Relaxed structures: Li2BaSiTe4

In Li2BaSiTe4, one Te atom in 16 was replaced by Cl, Se or Sb. All runs used one cell of 32 atoms, in which the atoms and the lattice relaxed.

Li2BaSiTe4 (I-42m), relaxed in vdW-DF3-opt1 (Quantum ESPRESSO):
{"group": "I-42m", "cell": {"a": 7.519, "c": 8.7}, "sites": [["Ba", "2a", 0, 0, 0], ["Li", "4d", 0, 0.5, 0.25], ["Si", "2b", 0, 0, 0.5], ["Te", "8i", 0.1961, 0.1961, 0.6651]]}

Li2BaSiTe4 (I-42m), relaxed in r2SCAN+rVV10 (our DFT code):
{"group": "I-42m", "cell": {"a": 7.532, "c": 8.797}, "sites": [["Ba", "2a", 0, 0, 0], ["Li", "4d", 0, 0.5, 0.25], ["Si", "2b", 0, 0, 0.5], ["Te", "8i", 0.1942, 0.1942, 0.6623]]}

Cl substituting for Te in Li2BaSiTe4 (I-42m), 1 in 16, relaxed in r2SCAN (our DFT code):
32
Lattice="-7.5245 7.5245 0 7.573 7.573 -0.0689 0.0153 -7.5092 -8.8472" pbc="T T T"
Si -3.695 3.829 -8.869
Si 3.83 3.83 -8.905
Ba 0.077 0.077 -8.829
Te 5.296 2.354 -7.487
Te 2.354 5.296 -7.487
Te 2.333 -2.266 -7.412
Te -2.266 2.333 -7.412
Li 3.683 0.178 -6.7
Li 0.178 3.683 -6.7
Li 0.015 -3.76 -6.635
Li -3.76 0.015 -6.635
Cl 1.689 1.689 -6.282
Te -1.503 -1.503 -5.852
Te -1.424 6.1 -5.941
Te -6.066 1.459 -5.811
Ba 3.717 3.717 -4.547
Si 0.021 7.545 -4.483
Si -0.051 -0.051 -4.384
Ba -3.725 3.8 -4.414
Te -1.45 1.501 -2.958
Te -6.023 6.075 -2.958
Te 1.474 6.082 -3.034
Te -1.442 8.998 -3.034
Li 3.789 7.57 -2.307
Li 0.046 11.314 -2.307
Li 0.021 3.801 -2.142
Li -3.723 7.546 -2.142
Te 5.244 5.244 -1.51
Te 2.354 9.878 -1.502
Te 2.332 2.332 -1.421
Te -2.279 5.246 -1.397
Ba 7.563 7.563 -0.077

Cl substituting for Te in Li2BaSiTe4 (I-42m), 1 in 16, relaxed in PBEsol (our DFT code):
32
Lattice="-7.4662 7.4662 0 7.4327 7.4327 0.0713 -0.0256 -7.4918 -8.6849" pbc="T T T"
Si 3.639 3.639 -8.577
Te 2.212 -2.301 -7.227
Te -2.301 2.212 -7.227
Te 5.06 2.138 -7.126
Te 2.138 5.06 -7.126
Li -0.066 -3.806 -6.546
Li -3.806 -0.066 -6.546
Li 3.58 -0.063 -6.315
Li -0.063 3.58 -6.315
Te -1.482 -1.482 -5.839
Cl 1.297 1.297 -5.787
Te -6.016 1.45 -5.827
Te -1.511 5.955 -5.748
Si -0.043 -0.043 -4.331
Ba -3.76 3.707 -4.346
Ba 3.711 3.711 -4.286
Si -0.043 7.423 -4.315
Te -1.386 1.572 -2.938
Te 1.454 5.988 -2.878
Te -5.894 6.08 -2.938
Te -1.478 8.921 -2.878
Li 3.737 7.482 -2.172
Li 0.016 11.203 -2.172
Li 0.033 3.783 -2.018
Li -3.683 7.499 -2.018
Te 5.212 5.212 -1.468
Te 2.284 2.284 -1.379
Te -2.293 5.173 -1.389
Te 2.234 9.701 -1.401
Ba 0.003 0.003 -0.012
Si 3.772 3.772 0.023
Ba -0.012 7.454 -0.009

Cl substituting for Te in Li2BaSiTe4 (I-42m), 1 in 16, relaxed in r2SCAN+rVV10 (our DFT code):
32
Lattice="-7.4997 7.4997 0 7.536 7.536 -0.0598 0.0164 -7.4832 -8.7228" pbc="T T T"
Si 3.802 3.802 -8.77
Ba 0.073 0.073 -8.697
Si -3.683 3.816 -8.739
Te 5.268 2.319 -7.366
Te 2.319 5.268 -7.366
Te 2.314 -2.255 -7.297
Te -2.255 2.314 -7.297
Li 3.662 0.156 -6.577
Li 0.156 3.662 -6.577
Li 0.011 -3.752 -6.546
Li -3.752 0.011 -6.546
Cl 1.672 1.672 -6.186
Te -1.435 6.065 -5.859
Te -1.51 -1.51 -5.775
Te -6.036 1.463 -5.74
Ba 3.687 3.687 -4.471
Si 0.013 7.513 -4.413
Si -0.045 -0.045 -4.339
Ba -3.714 3.785 -4.349
Te 1.472 6.05 -2.977
Te -1.45 8.971 -2.977
Te -1.439 1.513 -2.921
Te -5.986 6.061 -2.921
Li 3.776 7.542 -2.283
Li 0.042 11.276 -2.283
Li 0.021 3.79 -2.099
Li -3.71 7.521 -2.099
Te 5.227 5.227 -1.504
Te 2.327 9.827 -1.488
Te 2.311 2.311 -1.394
Te -2.264 5.236 -1.377
Ba 7.523 7.523 -0.072

Cl substituting for Te in Li2BaSiTe4 (I-42m), 1 in 16, relaxed in HSE06 (our DFT code):
32
Lattice="-7.4847 7.4847 0 7.5362 7.5362 -0.0708 0.0147 -7.4701 -8.8586" pbc="T T T"
Si -3.722 -3.722 -8.851
Ba 0.073 0.073 -8.852
Si -3.675 3.81 -8.883
Te 5.274 2.353 -7.499
Te 2.353 5.274 -7.499
Te 2.327 -2.255 -7.422
Te -2.255 2.327 -7.422
Li 3.668 0.186 -6.724
Li 0.186 3.668 -6.724
Li 0.018 -3.737 -6.643
Li -3.737 0.018 -6.643
Cl 1.681 1.681 -6.27
Te -1.413 6.072 -5.956
Te -1.488 -1.488 -5.862
Te -6.037 1.448 -5.821
Ba 3.703 3.703 -4.555
Si 0.022 7.507 -4.492
Si -0.048 -0.048 -4.379
Ba -3.704 3.781 -4.421
Te 1.463 6.053 -3.038
Te -1.432 8.948 -3.038
Te -1.449 1.484 -2.944
Te -6 6.036 -2.944
Li 3.767 7.526 -2.308
Li 0.041 11.252 -2.308
Li 0.02 3.777 -2.146
Li -3.707 7.504 -2.146
Te 5.216 5.216 -1.517
Te 2.35 9.834 -1.513
Te 2.324 2.324 -1.428
Te -2.268 5.216 -1.407
Ba 7.525 7.525 -0.079

Se substituting for Te in Li2BaSiTe4 (I-42m), 1 in 16, relaxed in r2SCAN (our DFT code):
32
Lattice="-7.5497 7.5497 0 7.5016 7.5016 0.0279 0.0077 -7.542 -8.9071" pbc="T T T"
Ba 0.012 0.012 -8.855
Si 3.723 3.723 -8.862
Te 2.299 -2.328 -7.46
Te -2.328 2.299 -7.46
Te 5.149 2.231 -7.424
Te 2.231 5.149 -7.424
Li -0.026 -3.788 -6.679
Li -3.788 -0.026 -6.679
Li 3.606 0.008 -6.523
Li 0.008 3.606 -6.523
Te -1.445 -1.445 -5.885
Se 1.379 1.379 -5.886
Te -6.086 1.464 -5.909
Te -1.492 6.057 -5.887
Si 0.067 0.067 -4.541
Ba 3.676 3.676 -4.461
Ba -3.776 3.774 -4.451
Si -0.041 7.509 -4.44
Te -1.395 1.506 -3.078
Te -6.043 6.154 -3.078
Te 1.438 6.066 -3.001
Te -1.484 8.987 -3.001
Li 3.768 7.534 -2.263
Li -0.016 11.318 -2.263
Li -0.003 3.788 -2.16
Li -3.762 7.547 -2.16
Te 5.206 5.206 -1.477
Te 2.301 2.301 -1.402
Te -2.316 5.234 -1.392
Te 2.281 9.83 -1.44
Si 3.774 3.774 0.009
Ba 7.487 7.487 0.017

Se substituting for Te in Li2BaSiTe4 (I-42m), 1 in 16, relaxed in PBEsol (our DFT code):
32
Lattice="-7.4781 7.4781 0 7.4241 7.4241 0.0183 0.0161 -7.462 -8.6392" pbc="T T T"
Ba 0.024 0.024 -8.594
Si 3.688 3.688 -8.607
Te 2.26 -2.289 -7.211
Te 5.117 2.186 -7.187
Te -2.289 2.26 -7.211
Te 2.186 5.117 -7.187
Li -0.026 -3.752 -6.484
Li -3.752 -0.026 -6.484
Li 3.574 0.005 -6.296
Li 0.005 3.574 -6.296
Se 1.387 1.387 -5.751
Te -6.006 1.472 -5.761
Te -1.495 5.983 -5.757
Te -1.446 -1.446 -5.733
Si 0.072 0.072 -4.409
Ba 3.64 3.64 -4.336
Ba -3.735 3.743 -4.322
Si -0.043 7.435 -4.315
Te -1.393 1.517 -2.962
Te -5.961 6.085 -2.962
Te 1.439 5.99 -2.889
Te -1.488 8.918 -2.889
Li 3.733 7.465 -2.218
Li -0.013 11.211 -2.218
Li 0.002 3.755 -2.069
Li -3.723 7.48 -2.069
Te 5.168 5.168 -1.483
Te 2.26 2.26 -1.389
Te -2.276 5.202 -1.382
Te 2.238 9.716 -1.448
Si 3.738 3.738 0.004
Ba 7.409 7.409 -0.003

Se substituting for Te in Li2BaSiTe4 (I-42m), 1 in 16, relaxed in vdW-DF3-opt1 (Quantum ESPRESSO):
32
Lattice="-7.5087 7.5087 0 7.4536 7.4536 0.0162 0.0178 -7.4908 -8.6838" pbc="T T T"
Si 3.705 3.705 -8.652
Ba 0.025 0.025 -8.64
Te 2.265 -2.292 -7.248
Te 5.145 2.191 -7.224
Te -2.292 2.265 -7.248
Te 2.191 5.145 -7.224
Li -0.025 -3.767 -6.515
Li -3.767 -0.025 -6.515
Li 3.59 0.008 -6.343
Li 0.008 3.59 -6.343
Te -1.456 -1.456 -5.768
Se 1.397 1.397 -5.775
Te -6.024 1.485 -5.792
Te -1.505 6.004 -5.79
Si 0.072 0.072 -4.431
Ba 3.653 3.653 -4.363
Ba -3.75 3.759 -4.344
Si -0.042 7.467 -4.339
Te -1.406 1.525 -2.974
Te -5.983 6.103 -2.974
Te 1.452 6.01 -2.904
Te -1.499 8.96 -2.904
Li 3.747 7.494 -2.22
Li -0.015 11.256 -2.22
Li 0.002 3.77 -2.089
Li -3.738 7.51 -2.089
Te 5.195 5.195 -1.492
Te 2.242 9.751 -1.455
Te 2.265 2.265 -1.401
Te -2.279 5.229 -1.389
Si 3.754 3.754 0.002
Ba 7.44 7.44 -0.004

Se substituting for Te in Li2BaSiTe4 (I-42m), 1 in 16, relaxed in r2SCAN+rVV10 (our DFT code):
32
Lattice="-7.5217 7.5217 0 7.4687 7.4687 0.0234 0.0127 -7.509 -8.7822" pbc="T T T"
Ba 0.017 0.017 -8.734
Si 3.708 3.708 -8.743
Te 2.284 -2.309 -7.352
Te -2.309 2.284 -7.352
Te 5.138 2.211 -7.321
Te 2.211 5.138 -7.321
Li -0.024 -3.772 -6.587
Li -3.772 -0.024 -6.587
Li 3.595 0.007 -6.423
Li 0.007 3.595 -6.423
Te -1.447 -1.447 -5.808
Se 1.383 1.383 -5.817
Te -6.052 1.47 -5.834
Te -1.495 6.026 -5.819
Si 0.069 0.069 -4.479
Ba 3.659 3.659 -4.403
Ba -3.76 3.762 -4.39
Si -0.042 7.48 -4.381
Te -1.396 1.511 -3.029
Te 1.439 6.033 -2.956
Te -6.01 6.125 -3.029
Te -1.488 8.96 -2.956
Li 3.752 7.504 -2.235
Li -0.018 11.274 -2.235
Li -0.002 3.774 -2.12
Li -3.748 7.52 -2.12
Te 5.191 5.191 -1.472
Te 2.283 2.283 -1.39
Te -2.299 5.223 -1.381
Te 2.26 9.782 -1.436
Si 3.759 3.759 0.007
Ba 7.454 7.454 0.008

Se substituting for Te in Li2BaSiTe4 (I-42m), 1 in 16, relaxed in HSE06 (our DFT code):
32
Lattice="-7.5107 7.5107 0 7.467 7.467 0.0267 0.0063 -7.5044 -8.9123" pbc="T T T"
Ba 0.013 0.013 -8.862
Si 3.707 3.707 -8.868
Te 2.289 -2.32 -7.46
Te -2.32 2.289 -7.46
Te 5.125 2.227 -7.425
Te 2.227 5.125 -7.425
Li -0.026 -3.77 -6.682
Li -3.77 -0.026 -6.682
Li 3.589 0.009 -6.534
Li 0.009 3.589 -6.534
Te -1.435 -1.435 -5.894
Se 1.372 1.372 -5.891
Te -6.058 1.453 -5.916
Te -1.48 6.031 -5.895
Si 0.066 0.066 -4.543
Ba 3.66 3.66 -4.462
Ba -3.755 3.755 -4.453
Si -0.038 7.473 -4.444
Te -1.387 1.494 -3.075
Te -6.017 6.124 -3.075
Te 1.431 6.041 -3
Te -1.47 8.941 -3
Li 3.752 7.498 -2.264
Li -0.012 11.263 -2.264
Li -0.001 3.769 -2.165
Li -3.742 7.509 -2.165
Te 5.179 5.179 -1.48
Te 2.293 2.293 -1.407
Te -2.305 5.206 -1.397
Te 2.276 9.787 -1.445
Si 3.756 3.756 0.01
Ba 7.452 7.452 0.015

Sb substituting for Te in Li2BaSiTe4 (I-42m), 1 in 16, spin-polarized, relaxed in r2SCAN (our DFT code):
32
Lattice="-7.5617 7.5617 0 7.5868 7.5868 0.0044 -0.0151 -7.5767 -8.9091" pbc="T T T"
Ba -0.016 -0.016 -8.886
Si -3.773 3.789 -8.862
Te 5.23 2.318 -7.46
Te 2.318 5.23 -7.46
Te 2.315 -2.309 -7.42
Te -2.309 2.315 -7.42
Li 3.901 -0.052 -6.838
Li -0.052 3.901 -6.838
Li -0.033 -3.786 -6.65
Li -3.786 -0.033 -6.65
Te -1.506 -1.506 -5.857
Te -6.106 1.456 -5.888
Sb 1.475 1.475 -5.922
Te -1.441 6.12 -5.875
Si 0 0 -4.489
Ba -3.777 3.785 -4.425
Ba 3.785 3.785 -4.421
Si 0.022 7.584 -4.44
Te -1.462 1.453 -3.021
Te -6.109 6.099 -3.021
Te 1.469 6.114 -2.999
Te -1.447 9.031 -2.999
Li 0.003 3.775 -2.252
Li -3.787 7.564 -2.252
Li 3.799 7.581 -2.237
Li 0.02 11.361 -2.237
Te 2.346 2.346 -1.399
Te -2.325 5.236 -1.42
Te 5.269 5.269 -1.384
Te 2.329 9.891 -1.439
Ba 0.022 0.022 -0.011
Si 3.789 11.35 -0.004

Sb substituting for Te in Li2BaSiTe4 (I-42m), 1 in 16, spin-polarized, relaxed in PBEsol (our DFT code):
32
Lattice="-7.4776 7.4776 0 7.5152 7.5152 0.0049 -0.0217 -7.4993 -8.6226" pbc="T T T"
Ba -0.02 -0.02 -8.6
Si -3.736 3.742 -8.578
Te 5.207 2.289 -7.182
Te 2.289 5.207 -7.182
Te 2.273 -2.256 -7.15
Te -2.256 2.273 -7.15
Li 3.821 -0.017 -6.565
Li -0.017 3.821 -6.565
Li -0.026 -3.739 -6.447
Li -3.739 -0.026 -6.447
Sb 1.49 1.49 -5.756
Te -1.503 -1.503 -5.707
Te -6.023 1.454 -5.735
Te -1.443 6.035 -5.719
Si 0.009 0.009 -4.359
Ba -3.738 3.739 -4.281
Ba 3.758 3.758 -4.284
Si 0.026 7.504 -4.302
Te -1.475 1.442 -2.894
Te -6.036 6.003 -2.894
Te 1.477 6.033 -2.872
Te -1.445 8.954 -2.872
Li 0.001 3.726 -2.216
Li -3.752 7.479 -2.216
Li 3.76 7.502 -2.157
Li 0.024 11.237 -2.157
Te 2.302 2.302 -1.395
Te -2.277 5.201 -1.411
Te 5.233 5.233 -1.376
Te 2.293 9.771 -1.404
Ba 0.012 0.012 -0.011
Si 3.766 11.244 0.001

Sb substituting for Te in Li2BaSiTe4 (I-42m), 1 in 16, spin-polarized, relaxed in r2SCAN+rVV10 (our DFT code):
32
Lattice="-7.5268 7.5268 0 7.558 7.558 0.0067 -0.0195 -7.5463 -8.7859" pbc="T T T"
Ba -0.018 -0.018 -8.763
Si -3.758 3.769 -8.736
Te 2.292 -2.292 -7.307
Te -2.291 2.292 -7.307
Te 5.216 2.301 -7.345
Te 2.301 5.216 -7.345
Li 3.875 -0.049 -6.745
Li -0.049 3.875 -6.745
Li -0.035 -3.772 -6.562
Li -3.772 -0.035 -6.562
Te -1.507 -1.507 -5.783
Te -6.071 1.455 -5.813
Sb 1.48 1.48 -5.844
Te -1.443 6.084 -5.797
Si 0.002 0.002 -4.429
Ba -3.76 3.767 -4.362
Ba 3.773 3.773 -4.355
Si 0.024 7.551 -4.376
Te -1.464 1.454 -2.971
Te -6.073 6.062 -2.971
Te 1.475 6.08 -2.947
Te -1.447 9.002 -2.947
Li 0.005 3.758 -2.225
Li -3.769 7.531 -2.225
Li 3.786 7.55 -2.207
Li 0.023 11.312 -2.207
Te 2.328 2.328 -1.384
Te -2.304 5.223 -1.405
Te 5.257 5.257 -1.369
Te 2.314 9.841 -1.423
Ba 0.02 0.02 -0.008
Si 3.778 11.304 -0.001

Sb substituting for Te in Li2BaSiTe4 (I-42m), 1 in 16, spin-polarized, relaxed in HSE06 (our DFT code):
32
Lattice="-7.5244 7.5244 0 7.55 7.55 0.0006 -0.0131 -7.5374 -8.9127" pbc="T T T"
Ba -0.015 -0.015 -8.891
Si -3.753 3.771 -8.864
Te 5.203 2.313 -7.463
Te 2.313 5.203 -7.463
Te 2.308 -2.3 -7.417
Te -2.3 2.308 -7.417
Li 3.899 -0.058 -6.874
Li -0.058 3.899 -6.874
Li -0.032 -3.767 -6.65
Li -3.767 -0.032 -6.65
Te -1.495 -1.495 -5.864
Te -6.077 1.448 -5.892
Sb 1.467 1.467 -5.93
Te -1.429 6.095 -5.883
Si -0.002 -0.002 -4.487
Ba -3.756 3.768 -4.425
Ba 3.768 3.768 -4.423
Si 0.024 7.549 -4.443
Te -1.453 1.442 -3.015
Te -6.083 6.071 -3.015
Te 1.46 6.088 -2.997
Te -1.437 8.984 -2.997
Li 0.002 3.756 -2.255
Li -3.768 7.527 -2.255
Li 3.782 7.544 -2.236
Li 0.02 11.306 -2.236
Te 2.339 2.339 -1.407
Te -2.317 5.208 -1.426
Te 5.242 5.242 -1.382
Te 2.32 9.844 -1.446
Ba 0.026 0.026 -0.009
Si 3.77 11.295 -0.008
